Relaxed surfaces of W2SSe3BiClBr2 (P1)

Miller indices refer to the conventional cell with roughly a = 8.7 Å, b = 8.7 Å, c = 14.0 Å, alpha = 90.0°, beta = 90.0°, gamma = 81.8°. A slab's termination, or an adsorbate's site, needn't be the most stable one. Unless it was free, the lattice is the bulk crystal's, which may come from another functional.

A (001) slab (4 Bi, 8 Br, 4 Cl, 4 S, 12 Se and 8 W atoms), relaxed in r2SCAN with the first 14 atoms held:
40
Lattice="8.6636 0 0 1.2016 8.6708 0 0 0 25.5716" pbc="T T F"
Br 4.392 2.594 10.823
Br 8.728 2.599 10.824
Br 4.656 8.016 11.011
Br 9.072 8.015 10.961
Cl 2.285 5.316 11.47
Cl 6.628 5.341 11.49
Se 3.914 0.859 14.838
Se 6.399 3.039 14.832
Se 3.293 4.118 14.795
Se 8.847 5.192 14.828
Se 2.672 7.379 14.833
Se 8.216 8.458 14.791
S 0.825 1.946 15.002
S 5.754 6.287 15.005
Cl 4.311 1.313 7.364
Cl 8.64 1.293 7.362
Br 3.14 7.28 7.854
Br 7.417 7.28 7.887
Br 2.211 4.035 8.045
Br 6.535 4.027 8.046
Bi 2.436 1.205 9.118
Bi 6.771 1.209 9.121
Bi 4.181 5.422 9.733
Bi 8.506 5.416 9.735
W 2.051 0.52 16.511
W 7.642 1.573 16.497
W 4.519 2.687 16.489
W 1.445 3.74 16.494
W 6.984 4.855 16.505
W 3.91 5.908 16.499
W 9.451 7.023 16.481
W 6.376 8.076 16.499
S 3.29 4.116 17.991
S 8.225 8.451 17.989
Se 3.935 0.872 18.163
Se 0.82 1.955 18.202
Se 6.383 3.026 18.16
Se 8.868 5.209 18.155
Se 5.754 6.288 18.203
Se 2.647 7.36 18.161
